Relaxed structures from a DFT study of B at the (21-31) twin boundary in hcp Ru

They can include metastable forms and reference structures, such as a clean host or a free molecule. Learned potentials proposed many of the starting structures, and made any amorphous part.

A periodic cell (BRu168), relaxed in r2SCAN with the first 24 atoms held:
169
Lattice="8.6692 6.1701 0 -6.474 6.1701 0 0 0 24.8674" pbc="T T T"
Ru -2.416 6.273 0.571
Ru 2.632 6.273 0.571
Ru 7.68 6.273 0.571
Ru -1.919 2.56 0.914
Ru 3.129 2.56 0.914
Ru 1.702 8.73 0.914
Ru -0.534 4.715 1.592
Ru 4.514 4.715 1.592
Ru 3.087 10.885 1.592
Ru 0.551 2.303 1.689
Ru -0.875 8.473 1.689
Ru 4.173 8.473 1.689
Ru -2.361 2.955 23.524
Ru 2.687 2.955 23.524
Ru -3.431 5.287 23.465
Ru 1.617 5.287 23.465
Ru 6.665 5.287 23.465
Ru 1.261 9.125 23.524
Ru 0.234 3.251 24.295
Ru -1.192 9.421 24.295
Ru 3.856 9.421 24.295
Ru -5.105 6.892 24.648
Ru -0.057 6.892 24.648
Ru 4.99 6.892 24.648
Ru -3.023 4.408 2.392
Ru 2.026 4.407 2.395
Ru 0.6 10.578 2.395
Ru -4.123 6.787 2.506
Ru 0.924 6.786 2.505
Ru 5.972 6.787 2.506
Ru -0.17 0.355 3.252
Ru -1.597 6.525 3.252
Ru 3.451 6.524 3.252
Ru -1.256 2.748 3.468
Ru 3.793 2.748 3.472
Ru 2.366 8.918 3.471
Ru 1.264 2.453 4.155
Ru -4.876 4.857 4.245
Ru 0.173 4.857 4.247
Ru 5.219 4.856 4.246
Ru -0.163 8.624 4.154
Ru 4.884 8.622 4.152
Ru -2.355 4.566 4.983
Ru 2.693 4.568 4.986
Ru 1.267 10.738 4.984
Ru -3.421 6.964 5.129
Ru 1.624 6.963 5.125
Ru 6.673 6.961 5.125
Ru 0.526 0.5 5.847
Ru -0.901 6.674 5.845
Ru 4.144 6.667 5.842
Ru -0.552 2.913 6.003
Ru -1.976 9.091 6.012
Ru 3.069 9.091 6.008
Ru 1.979 2.607 6.723
Ru 0.551 8.782 6.719
Ru 5.598 8.777 6.721
Ru -4.163 5.026 6.867
Ru 0.888 5.024 6.866
Ru 5.939 5.022 6.867
Ru -1.649 4.731 7.574
Ru 3.412 4.736 7.617
Ru 1.99 10.911 7.616
Ru 2.353 7.133 7.739
Ru 7.406 7.132 7.741
Ru -2.693 7.134 7.751
Ru 4.87 6.831 8.445
Ru -5.223 6.835 8.459
Ru -0.178 6.835 8.463
Ru 0.156 3.081 8.565
Ru -1.268 9.248 8.582
Ru 3.784 9.256 8.58
Ru -2.346 2.777 9.27
Ru 2.685 2.789 9.284
Ru 1.283 8.959 9.27
Ru -3.478 5.169 9.507
Ru 1.59 5.164 9.498
Ru 6.623 5.153 9.502
Ru -0.969 4.919 10.159
Ru 2.668 11.054 10.249
Ru -0.579 1.08 10.322
Ru 4.084 4.877 10.254
Ru 3.057 7.274 10.321
Ru -2.011 7.307 10.35
Ru -4.516 7.045 11.022
Ru 5.551 6.983 10.972
Ru 0.575 7.061 10.98
Ru 0.854 3.222 11.059
Ru -0.527 9.385 11.09
Ru 4.527 9.364 11.066
Ru -1.742 2.726 11.93
Ru 3.29 2.917 11.895
Ru 1.95 9.093 11.861
B -0.776 4.518 12.185
Ru -2.801 5.475 12.231
Ru 2.281 5.466 12.195
Ru 7.295 5.47 12.213
Ru -5.47 6.057 13.025
Ru 4.639 6.05 13.029
Ru -0.366 6.313 13.03
Ru 4.148 9.783 13.342
Ru 0.664 3.601 13.436
Ru -0.872 9.764 13.36
Ru 2.758 7.643 14.043
Ru -0.853 1.455 14.085
Ru 3.158 3.928 14.148
Ru -2.292 7.672 14.082
Ru 1.688 10.062 14.129
Ru -1.909 3.9 14.151
Ru 5.259 7.95 14.828
Ru 1.642 1.743 14.867
Ru 0.207 7.979 14.932
Ru -3.743 5.548 14.956
Ru 1.308 5.583 14.978
Ru 6.352 5.565 14.961
Ru -1.234 5.835 15.741
Ru 3.821 5.847 15.726
Ru 2.395 11.991 15.72
Ru -0.144 3.426 15.934
Ru 3.479 9.597 15.919
Ru -1.574 9.615 15.952
Ru -2.666 3.732 16.604
Ru 2.38 3.729 16.606
Ru 0.955 9.9 16.615
Ru -3.012 7.494 16.721
Ru 2.049 7.497 16.734
Ru 7.09 7.489 16.71
Ru 4.57 7.786 17.445
Ru 0.943 1.611 17.451
Ru -0.482 7.781 17.463
Ru -4.465 5.382 17.592
Ru 0.585 5.384 17.597
Ru 5.631 5.39 17.597
Ru -1.942 5.674 18.309
Ru 3.104 5.674 18.311
Ru 1.68 11.845 18.312
Ru -0.868 3.252 18.477
Ru 4.177 3.254 18.478
Ru 2.758 9.426 18.472
Ru -3.401 3.563 19.183
Ru 1.644 3.563 19.183
Ru 0.221 9.736 19.185
Ru -3.746 7.314 19.334
Ru 1.303 7.316 19.337
Ru 6.351 7.317 19.334
Ru 0.198 1.427 20.081
Ru -1.229 7.597 20.085
Ru 3.822 7.598 20.078
Ru -5.22 5.207 20.208
Ru -0.174 5.205 20.21
Ru 4.875 5.206 20.208
Ru -2.691 5.498 20.925
Ru 2.358 5.499 20.925
Ru 7.405 5.499 20.924
Ru -1.604 3.081 21.045
Ru 3.443 3.082 21.046
Ru 2.018 9.251 21.044
Ru 0.89 3.376 21.727
Ru -0.536 9.547 21.726
Ru 4.512 9.547 21.725
Ru -4.45 7.165 21.977
Ru 0.598 7.165 21.978
Ru 5.646 7.165 21.976
Ru -0.494 1.279 22.706
Ru -1.921 7.449 22.707
Ru 3.127 7.449 22.706
Ru -0.884 5.063 22.806
Ru 4.164 5.063 22.806
Ru 2.738 11.233 22.806

A slab (BRu168, net moment 9.7 μB), relaxed in r2SCAN with the first 24 atoms held:
169
Lattice="8.6692 6.1701 0 -6.474 6.1701 0 0 0 36.56" pbc="T T F"
Ru -3.426 5.297 16.71
Ru 1.621 5.297 16.71
Ru 6.669 5.297 16.71
Ru -2.357 2.965 16.772
Ru 2.691 2.965 16.772
Ru 1.265 9.135 16.772
Ru 0.242 3.263 17.549
Ru -1.184 9.433 17.549
Ru 3.864 9.433 17.549
Ru -5.107 6.9 17.895
Ru -0.059 6.9 17.895
Ru 4.989 6.9 17.895
Ru -2.416 6.271 18.692
Ru 2.632 6.271 18.692
Ru 7.679 6.271 18.692
Ru -1.924 2.556 19.03
Ru 3.123 2.556 19.03
Ru 1.697 8.726 19.03
Ru -0.541 4.71 19.712
Ru 4.506 4.71 19.712
Ru 3.08 10.88 19.712
Ru 0.541 2.297 19.809
Ru -0.885 8.467 19.809
Ru 4.162 8.467 19.809
Ru 4.574 6.022 6.426
Ru -5.607 5.996 6.495
Ru -0.543 5.984 6.481
Ru 0.535 3.556 6.595
B 2.548 5.758 6.573
Ru -0.849 9.752 6.615
Ru 4.193 9.76 6.622
Ru 1.692 10.125 7.25
Ru -1.942 3.939 7.256
Ru 3.083 3.857 7.251
Ru -0.895 1.534 7.421
Ru -2.289 7.664 7.404
Ru 2.7 7.734 7.358
Ru 1.654 1.766 8.092
Ru 0.203 7.94 8.123
Ru 5.266 7.913 8.098
Ru -3.793 5.568 8.202
Ru 1.24 5.567 8.233
Ru 6.336 5.559 8.238
Ru -1.273 5.818 8.95
Ru 3.808 5.819 8.918
Ru 2.357 11.992 8.951
Ru -0.16 3.423 9.072
Ru -1.578 9.579 9.092
Ru 3.471 9.595 9.097
Ru -2.692 3.728 9.813
Ru 2.357 3.726 9.815
Ru 0.925 9.895 9.818
Ru -3.036 7.488 9.976
Ru 2.014 7.488 9.969
Ru 7.056 7.485 9.98
Ru 0.911 1.62 10.695
Ru -0.515 7.788 10.705
Ru 4.527 7.788 10.694
Ru -4.49 5.385 10.825
Ru 0.555 5.382 10.84
Ru 5.599 5.388 10.825
Ru 3.081 5.672 11.548
Ru -1.969 5.671 11.561
Ru 1.654 11.844 11.56
Ru -0.888 3.263 11.708
Ru 4.158 3.261 11.706
Ru 2.735 9.43 11.708
Ru -3.418 3.568 12.402
Ru 1.628 3.566 12.407
Ru 0.204 9.74 12.404
Ru -3.765 7.317 12.569
Ru 1.288 7.318 12.57
Ru 6.327 7.317 12.57
Ru 0.184 1.43 13.314
Ru -1.241 7.602 13.314
Ru 3.806 7.601 13.315
Ru -5.232 5.207 13.444
Ru -0.183 5.207 13.445
Ru 4.861 5.208 13.443
Ru -2.699 5.505 14.167
Ru 2.348 5.505 14.168
Ru 7.394 5.506 14.168
Ru -1.617 3.085 14.281
Ru 3.431 3.085 14.281
Ru 2.005 9.255 14.282
Ru 0.882 3.383 14.971
Ru -0.545 9.554 14.971
Ru 4.504 9.553 14.971
Ru -4.456 7.173 15.223
Ru 0.591 7.174 15.223
Ru 5.639 7.174 15.224
Ru -0.496 1.286 15.955
Ru 4.163 5.07 16.048
Ru -1.923 7.455 15.955
Ru 3.125 7.455 15.954
Ru 2.737 11.241 16.049
Ru -0.885 5.07 16.05
Ru -3.024 4.407 20.518
Ru 2.024 4.407 20.518
Ru 0.597 10.577 20.518
Ru -4.125 6.786 20.627
Ru 0.923 6.786 20.627
Ru 5.97 6.786 20.627
Ru -0.17 0.356 21.377
Ru -1.595 6.525 21.377
Ru 3.452 6.526 21.377
Ru -1.253 2.749 21.593
Ru 3.795 2.749 21.593
Ru 2.368 8.919 21.593
Ru 1.266 2.454 22.278
Ru -0.16 8.624 22.278
Ru 4.888 8.624 22.278
Ru -4.869 4.863 22.37
Ru 0.179 4.862 22.37
Ru 5.226 4.862 22.37
Ru -2.346 4.566 23.111
Ru 2.702 4.566 23.111
Ru 1.276 10.736 23.111
Ru -3.411 6.968 23.261
Ru 1.637 6.968 23.261
Ru 6.685 6.968 23.261
Ru 0.539 0.504 23.982
Ru -0.888 6.674 23.982
Ru 4.16 6.674 23.982
Ru -0.538 2.925 24.152
Ru -1.965 9.095 24.152
Ru 3.083 9.095 24.152
Ru 1.99 2.623 24.859
Ru 0.563 8.793 24.859
Ru 5.611 8.793 24.86
Ru -4.138 5.031 24.991
Ru 0.91 5.031 24.991
Ru 5.958 5.031 24.991
Ru -1.613 4.742 25.731
Ru 3.435 4.742 25.731
Ru 2.008 10.912 25.731
Ru -2.683 7.146 25.862
Ru 2.365 7.146 25.862
Ru 7.413 7.146 25.862
Ru -5.206 6.845 26.582
Ru -0.158 6.845 26.582
Ru 4.889 6.845 26.582
Ru 0.179 3.086 26.747
Ru -1.247 9.256 26.747
Ru 3.801 9.256 26.747
Ru -2.333 2.772 27.479
Ru 2.715 2.772 27.479
Ru 1.288 8.942 27.479
Ru -3.43 5.179 27.615
Ru 1.618 5.179 27.615
Ru 6.666 5.179 27.615
Ru -0.52 1.114 28.45
Ru -0.904 4.925 28.359
Ru 4.144 4.925 28.359
Ru -1.946 7.284 28.45
Ru 3.101 7.284 28.449
Ru 2.718 11.095 28.359
Ru -4.483 7.058 29.141
Ru 0.565 7.059 29.141
Ru 5.612 7.058 29.141
Ru 0.95 3.299 29.302
Ru -0.476 9.469 29.302
Ru 4.572 9.469 29.302
Ru -1.595 2.935 29.937
Ru 3.453 2.935 29.937
Ru 2.027 9.105 29.937
Ru -2.725 5.342 30.063
Ru 2.322 5.342 30.063
Ru 7.37 5.342 30.063

A slab (BRu168, net moment 5.5 μB), relaxed in r2SCAN with the first 24 atoms held:
169
Lattice="8.6692 6.1701 0 -6.474 6.1701 0 0 0 36.56" pbc="T T F"
Ru -3.426 5.297 16.71
Ru 1.621 5.297 16.71
Ru 6.669 5.297 16.71
Ru -2.357 2.965 16.772
Ru 2.691 2.965 16.772
Ru 1.265 9.135 16.772
Ru 0.242 3.263 17.549
Ru -1.184 9.433 17.549
Ru 3.864 9.433 17.549
Ru -5.107 6.9 17.895
Ru -0.059 6.9 17.895
Ru 4.989 6.9 17.895
Ru -2.416 6.271 18.692
Ru 2.632 6.271 18.692
Ru 7.679 6.271 18.692
Ru -1.924 2.556 19.03
Ru 3.123 2.556 19.03
Ru 1.697 8.726 19.03
Ru -0.541 4.71 19.712
Ru 4.506 4.71 19.712
Ru 3.08 10.88 19.712
Ru 0.541 2.297 19.809
Ru -0.885 8.467 19.809
Ru 4.162 8.467 19.809
B -0.678 7.869 6.084
Ru -0.453 5.899 6.49
Ru -5.597 5.996 6.493
Ru 4.505 6.034 6.489
Ru 0.581 3.53 6.605
Ru 4.19 9.74 6.618
Ru -0.94 9.807 6.574
Ru 3.097 3.972 7.249
Ru -1.941 3.911 7.256
Ru 1.701 10.121 7.263
Ru -0.896 1.52 7.425
Ru -2.381 7.713 7.398
Ru 2.736 7.702 7.424
Ru 1.621 1.747 8.129
Ru 0.225 7.925 8.094
Ru 5.273 7.934 8.118
Ru -3.781 5.564 8.197
Ru 1.273 5.553 8.239
Ru 6.317 5.585 8.215
Ru -1.264 5.819 8.917
Ru 3.792 5.828 8.944
Ru 2.362 11.98 8.942
Ru -0.164 3.409 9.081
Ru -1.595 9.586 9.059
Ru 3.457 9.579 9.087
Ru -2.698 3.732 9.816
Ru 2.347 3.722 9.819
Ru 0.911 9.896 9.802
Ru -3.03 7.476 9.973
Ru 2.015 7.482 9.98
Ru 7.059 7.489 9.985
Ru 0.913 1.619 10.709
Ru -0.519 7.79 10.686
Ru 4.529 7.788 10.706
Ru -4.489 5.389 10.831
Ru 0.553 5.383 10.826
Ru 5.603 5.382 10.826
Ru -1.964 5.67 11.559
Ru 3.08 5.672 11.559
Ru 1.654 11.841 11.561
Ru -0.89 3.261 11.708
Ru 4.162 3.26 11.702
Ru 2.729 9.433 11.705
Ru -3.42 3.569 12.402
Ru 1.631 3.568 12.403
Ru 0.203 9.738 12.4
Ru -3.764 7.316 12.575
Ru 1.28 7.316 12.568
Ru 6.33 7.316 12.574
Ru 0.183 1.429 13.316
Ru -1.242 7.6 13.314
Ru 3.804 7.6 13.315
Ru -5.232 5.206 13.444
Ru -0.184 5.207 13.447
Ru 4.864 5.206 13.444
Ru -2.699 5.504 14.166
Ru 2.348 5.506 14.167
Ru 7.396 5.504 14.168
Ru -1.617 3.084 14.281
Ru 3.432 3.086 14.28
Ru 2.004 9.255 14.282
Ru 0.882 3.383 14.973
Ru -0.544 9.553 14.971
Ru 4.503 9.553 14.972
Ru -4.455 7.173 15.22
Ru 0.592 7.173 15.222
Ru 5.639 7.173 15.223
Ru -0.496 1.284 15.957
Ru -0.885 5.07 16.049
Ru 4.163 5.069 16.049
Ru -1.922 7.456 15.954
Ru 3.125 7.455 15.957
Ru 2.737 11.239 16.049
Ru -3.024 4.407 20.518
Ru 2.023 4.407 20.518
Ru 0.597 10.577 20.518
Ru -4.125 6.786 20.627
Ru 0.923 6.786 20.627
Ru 5.971 6.786 20.627
Ru -0.169 0.356 21.377
Ru -1.596 6.526 21.377
Ru 3.452 6.526 21.377
Ru -1.253 2.749 21.593
Ru 3.795 2.749 21.593
Ru 2.368 8.919 21.593
Ru 1.266 2.454 22.278
Ru -0.16 8.624 22.278
Ru 4.887 8.624 22.278
Ru -4.869 4.862 22.37
Ru 0.179 4.862 22.37
Ru 5.226 4.862 22.37
Ru -2.346 4.566 23.111
Ru 2.702 4.566 23.111
Ru 1.276 10.736 23.111
Ru -3.411 6.968 23.261
Ru 1.637 6.968 23.261
Ru 6.685 6.968 23.261
Ru 0.539 0.504 23.982
Ru -0.888 6.674 23.982
Ru 4.16 6.674 23.982
Ru -0.538 2.925 24.153
Ru -1.965 9.095 24.152
Ru 3.083 9.095 24.152
Ru 1.99 2.623 24.859
Ru 0.563 8.793 24.859
Ru 5.611 8.793 24.859
Ru -4.138 5.031 24.991
Ru 0.91 5.031 24.992
Ru 5.958 5.031 24.991
Ru -1.613 4.742 25.731
Ru 3.435 4.742 25.731
Ru 2.008 10.912 25.731
Ru -2.683 7.146 25.862
Ru 2.365 7.146 25.862
Ru 7.413 7.146 25.862
Ru -5.206 6.845 26.582
Ru -0.158 6.845 26.582
Ru 4.89 6.845 26.582
Ru 0.179 3.086 26.747
Ru -1.247 9.256 26.747
Ru 3.801 9.256 26.747
Ru -2.333 2.772 27.479
Ru 2.715 2.772 27.479
Ru 1.288 8.942 27.479
Ru -3.43 5.179 27.615
Ru 1.618 5.179 27.615
Ru 6.666 5.179 27.615
Ru -0.52 1.114 28.45
Ru -0.904 4.925 28.359
Ru 4.144 4.925 28.359
Ru -1.947 7.284 28.45
Ru 3.101 7.284 28.45
Ru 2.718 11.095 28.359
Ru -4.483 7.058 29.141
Ru 0.565 7.058 29.141
Ru 5.612 7.058 29.141
Ru 0.95 3.299 29.303
Ru -0.476 9.469 29.302
Ru 4.572 9.469 29.302
Ru -1.595 2.935 29.937
Ru 3.453 2.935 29.937
Ru 2.026 9.105 29.937
Ru -2.725 5.342 30.063
Ru 2.322 5.341 30.063
Ru 7.37 5.342 30.063

A slab (BRu167, net moment 8.3 μB), relaxed in r2SCAN with the first 24 atoms held:
168
Lattice="8.6692 6.1701 0 -6.474 6.1701 0 0 0 36.56" pbc="T T F"
Ru -3.426 5.297 16.71
Ru 1.621 5.297 16.71
Ru 6.669 5.297 16.71
Ru -2.357 2.965 16.772
Ru 2.691 2.965 16.772
Ru 1.265 9.135 16.772
Ru 0.242 3.263 17.549
Ru -1.184 9.433 17.549
Ru 3.864 9.433 17.549
Ru -5.107 6.9 17.895
Ru -0.059 6.9 17.895
Ru 4.989 6.9 17.895
Ru -2.416 6.271 18.692
Ru 2.632 6.271 18.692
Ru 7.679 6.271 18.692
Ru -1.924 2.556 19.03
Ru 3.123 2.556 19.03
Ru 1.697 8.726 19.03
Ru -0.541 4.71 19.712
Ru 4.506 4.71 19.712
Ru 3.08 10.88 19.712
Ru 0.541 2.297 19.809
Ru -0.885 8.467 19.809
Ru 4.162 8.467 19.809
Ru -5.607 5.982 6.497
Ru -0.559 5.982 6.497
Ru 4.488 5.982 6.497
Ru 0.576 3.576 6.624
Ru -0.851 9.746 6.624
Ru 4.197 9.746 6.624
Ru -1.929 3.941 7.256
Ru 3.119 3.941 7.256
Ru 1.692 10.111 7.256
Ru -0.891 1.531 7.421
Ru -2.317 7.701 7.421
Ru 2.73 7.701 7.421
Ru 1.646 1.752 8.11
Ru 0.22 7.923 8.11
Ru 5.268 7.923 8.11
Ru -3.785 5.565 8.199
Ru 1.263 5.565 8.199
Ru 6.31 5.565 8.199
Ru -1.262 5.819 8.944
Ru 3.785 5.819 8.944
Ru 2.359 11.989 8.944
Ru -0.165 3.411 9.081
Ru -1.591 9.581 9.081
Ru 3.457 9.581 9.081
Ru -2.7 3.725 9.815
Ru 2.347 3.725 9.815
Ru 0.921 9.895 9.815
Ru -3.04 7.487 9.979
Ru 2.008 7.486 9.979
Ru 7.055 7.486 9.979
Ru 0.909 1.616 10.703
Ru -0.517 7.786 10.703
Ru 4.53 7.786 10.703
Ru -4.491 5.386 10.828
Ru 0.556 5.386 10.828
Ru 5.604 5.386 10.828
Ru -1.967 5.671 11.559
Ru 3.081 5.671 11.559
Ru 1.655 11.841 11.559
Ru -0.89 3.261 11.707
Ru 4.158 3.261 11.707
Ru 2.732 9.431 11.707
Ru -3.419 3.568 12.402
Ru 1.629 3.568 12.402
Ru 0.202 9.738 12.402
Ru -3.765 7.316 12.572
Ru 1.283 7.316 12.572
Ru 6.331 7.316 12.572
Ru 0.184 1.429 13.315
Ru -1.242 7.599 13.315
Ru 3.806 7.599 13.315
Ru -5.232 5.206 13.444
Ru -0.184 5.205 13.444
Ru 4.863 5.205 13.444
Ru -2.7 5.505 14.168
Ru 2.347 5.504 14.168
Ru 7.395 5.504 14.168
Ru -1.617 3.084 14.281
Ru 3.431 3.084 14.281
Ru 2.004 9.254 14.281
Ru 0.882 3.382 14.972
Ru -0.545 9.553 14.972
Ru 4.503 9.552 14.972
Ru -4.456 7.173 15.223
Ru 0.592 7.173 15.224
Ru 5.639 7.173 15.223
Ru -0.496 1.285 15.956
Ru -0.884 5.07 16.048
Ru 4.163 5.07 16.049
Ru -1.922 7.455 15.956
Ru 3.125 7.455 15.957
Ru 2.737 11.24 16.049
Ru -3.023 4.407 20.518
Ru 2.024 4.406 20.521
Ru 0.596 10.577 20.517
Ru -4.126 6.786 20.627
Ru 0.923 6.786 20.63
Ru 5.971 6.785 20.626
Ru -0.17 0.355 21.377
Ru -1.596 6.525 21.378
Ru 3.453 6.526 21.378
Ru -1.254 2.75 21.593
Ru 3.794 2.748 21.594
Ru 2.369 8.919 21.594
Ru 1.266 2.455 22.278
Ru -0.158 8.624 22.28
Ru 4.888 8.623 22.277
Ru -4.87 4.86 22.371
Ru 0.179 4.862 22.376
Ru 5.227 4.862 22.37
Ru -2.347 4.566 23.113
Ru 2.703 4.568 23.108
Ru 1.277 10.736 23.111
Ru -3.412 6.97 23.261
Ru 1.639 6.968 23.262
Ru 6.684 6.968 23.261
Ru 0.539 0.504 23.981
Ru -0.887 6.677 23.98
Ru 4.16 6.673 23.985
Ru -0.544 2.925 24.15
Ru 3.085 9.097 24.149
Ru -1.963 9.098 24.151
Ru 1.985 2.628 24.859
Ru 0.568 8.787 24.86
Ru 5.609 8.795 24.862
Ru -4.139 5.03 24.993
Ru 0.913 5.034 24.991
Ru 5.961 5.03 24.991
Ru -1.62 4.744 25.724
Ru 3.441 4.739 25.732
Ru 2.016 10.906 25.73
Ru -2.685 7.147 25.862
Ru 2.37 7.136 25.885
Ru 7.412 7.143 25.858
Ru -5.205 6.85 26.58
Ru 4.895 6.84 26.585
Ru -0.17 6.852 26.599
Ru -1.245 9.251 26.74
Ru 0.179 3.09 26.753
Ru 3.792 9.235 26.768
Ru -2.333 2.773 27.475
Ru 2.708 2.765 27.469
Ru 1.276 8.939 27.487
Ru -3.431 5.182 27.61
Ru 1.594 5.18 27.58
Ru 6.698 5.176 27.608
Ru -0.922 4.93 28.334
Ru -0.516 1.112 28.446
Ru 4.17 4.933 28.355
Ru -1.95 7.29 28.448
Ru 2.719 11.095 28.362
Ru 3.1 7.282 28.474
Ru 0.568 7.042 29.148
Ru -4.467 7.063 29.146
Ru 5.616 7.074 29.126
Ru 0.892 3.283 29.321
Ru -0.475 9.483 29.3
Ru 4.577 9.469 29.303
B 2.41 4.777 29.479
Ru -1.605 2.925 29.94
Ru 3.455 2.949 29.929
Ru 2.017 9.127 29.935
Ru -2.72 5.353 30.062
Ru 7.36 5.356 30.062

A slab (Ru167, net moment 6.6 μB), relaxed in r2SCAN with the first 24 atoms held:
167
Lattice="8.6692 6.1701 0 -6.474 6.1701 0 0 0 36.56" pbc="T T F"
Ru -3.426 5.297 16.71
Ru 1.621 5.297 16.71
Ru 6.669 5.297 16.71
Ru -2.357 2.965 16.772
Ru 2.691 2.965 16.772
Ru 1.265 9.135 16.772
Ru 0.242 3.263 17.549
Ru -1.184 9.433 17.549
Ru 3.864 9.433 17.549
Ru -5.107 6.9 17.895
Ru -0.059 6.9 17.895
Ru 4.989 6.9 17.895
Ru -2.416 6.271 18.692
Ru 2.632 6.271 18.692
Ru 7.679 6.271 18.692
Ru -1.925 2.556 19.03
Ru 3.123 2.556 19.03
Ru 1.697 8.726 19.03
Ru -0.541 4.71 19.712
Ru 4.506 4.71 19.712
Ru 3.08 10.88 19.712
Ru 0.541 2.297 19.809
Ru -0.886 8.467 19.809
Ru 4.162 8.467 19.809
Ru -5.607 5.982 6.497
Ru -0.559 5.982 6.497
Ru 4.488 5.982 6.497
Ru 0.576 3.576 6.624
Ru -0.851 9.746 6.624
Ru 4.197 9.746 6.624
Ru -1.929 3.941 7.256
Ru 3.119 3.941 7.256
Ru 1.692 10.111 7.256
Ru -0.891 1.531 7.421
Ru -2.317 7.701 7.421
Ru 2.731 7.701 7.421
Ru 1.646 1.753 8.11
Ru 0.22 7.923 8.11
Ru 5.268 7.923 8.11
Ru -3.785 5.566 8.199
Ru 1.263 5.565 8.199
Ru 6.31 5.566 8.199
Ru -1.262 5.819 8.944
Ru 3.785 5.819 8.944
Ru 2.359 11.989 8.944
Ru -0.165 3.411 9.081
Ru -1.591 9.582 9.081
Ru 3.457 9.582 9.081
Ru -2.7 3.725 9.815
Ru 2.348 3.725 9.815
Ru 0.921 9.895 9.815
Ru -3.04 7.487 9.979
Ru 2.008 7.487 9.979
Ru 7.056 7.487 9.979
Ru 0.909 1.616 10.703
Ru -0.517 7.786 10.703
Ru 4.531 7.786 10.703
Ru -4.491 5.386 10.828
Ru 0.557 5.386 10.828
Ru 5.604 5.386 10.828
Ru -1.967 5.671 11.559
Ru 3.081 5.671 11.559
Ru 1.655 11.841 11.559
Ru -0.89 3.261 11.707
Ru 4.158 3.261 11.707
Ru 2.732 9.431 11.707
Ru -3.419 3.569 12.402
Ru 1.629 3.568 12.402
Ru 0.202 9.739 12.402
Ru -3.765 7.316 12.572
Ru 1.283 7.316 12.572
Ru 6.331 7.316 12.572
Ru 0.184 1.43 13.315
Ru -1.242 7.6 13.315
Ru 3.806 7.6 13.315
Ru -5.232 5.206 13.444
Ru -0.184 5.206 13.444
Ru 4.863 5.206 13.444
Ru -2.7 5.505 14.168
Ru 2.348 5.505 14.168
Ru 7.395 5.505 14.168
Ru -1.617 3.084 14.281
Ru 3.431 3.084 14.281
Ru 2.005 9.254 14.281
Ru 0.882 3.383 14.972
Ru -0.545 9.553 14.972
Ru 4.503 9.553 14.972
Ru -4.456 7.173 15.224
Ru 0.592 7.173 15.223
Ru 5.639 7.173 15.224
Ru -0.496 1.285 15.957
Ru -0.884 5.07 16.049
Ru 4.163 5.07 16.049
Ru -1.922 7.455 15.957
Ru 3.125 7.455 15.956
Ru 2.737 11.24 16.049
Ru -3.024 4.407 20.518
Ru 2.024 4.407 20.521
Ru 0.597 10.577 20.518
Ru -4.125 6.786 20.627
Ru 0.923 6.786 20.631
Ru 5.97 6.785 20.627
Ru -0.17 0.356 21.376
Ru -1.595 6.525 21.377
Ru 3.453 6.525 21.376
Ru 3.793 2.748 21.594
Ru -1.254 2.751 21.592
Ru 2.367 8.918 21.593
Ru 1.264 2.455 22.278
Ru -0.16 8.624 22.278
Ru 4.887 8.624 22.276
Ru -4.87 4.861 22.371
Ru 0.179 4.861 22.377
Ru 5.225 4.862 22.368
Ru -2.344 4.567 23.113
Ru 2.699 4.565 23.116
Ru 1.275 10.736 23.109
Ru -3.41 6.969 23.258
Ru 1.635 6.968 23.261
Ru 6.686 6.97 23.262
Ru 0.54 0.505 23.979
Ru -0.885 6.673 23.984
Ru 4.159 6.674 23.977
Ru -0.54 2.927 24.149
Ru 3.082 9.095 24.149
Ru -1.965 9.095 24.152
Ru 1.988 2.624 24.855
Ru 0.564 8.792 24.858
Ru 5.609 8.794 24.864
Ru -4.14 5.028 24.989
Ru 0.914 5.034 25.021
Ru 5.959 5.033 24.989
Ru -1.615 4.742 25.727
Ru 3.436 4.747 25.737
Ru 2.011 10.908 25.729
Ru -2.683 7.142 25.859
Ru 2.374 7.141 25.874
Ru 7.412 7.144 25.862
Ru -5.203 6.842 26.576
Ru 4.893 6.848 26.565
Ru -0.162 6.855 26.603
Ru 0.181 3.085 26.748
Ru -1.25 9.261 26.748
Ru 3.79 9.241 26.759
Ru -2.339 2.779 27.477
Ru 2.716 2.785 27.454
Ru 1.274 8.944 27.476
Ru -3.425 5.177 27.606
Ru 1.619 5.175 27.627
Ru 6.662 5.188 27.601
Ru -0.887 4.924 28.36
Ru 4.138 4.902 28.351
Ru 3.102 7.264 28.438
Ru 2.706 11.102 28.351
Ru -0.5 1.14 28.462
Ru -1.974 7.295 28.453
Ru -4.479 7.016 29.132
Ru 0.55 7.078 29.122
Ru 5.604 7.059 29.125
Ru 0.929 3.228 29.274
Ru -0.496 9.508 29.306
Ru 4.566 9.466 29.297
Ru -1.626 2.928 29.95
Ru 3.472 2.894 29.9
Ru 2.022 9.124 29.914
Ru -2.717 5.339 30.06
Ru 7.349 5.366 30.06
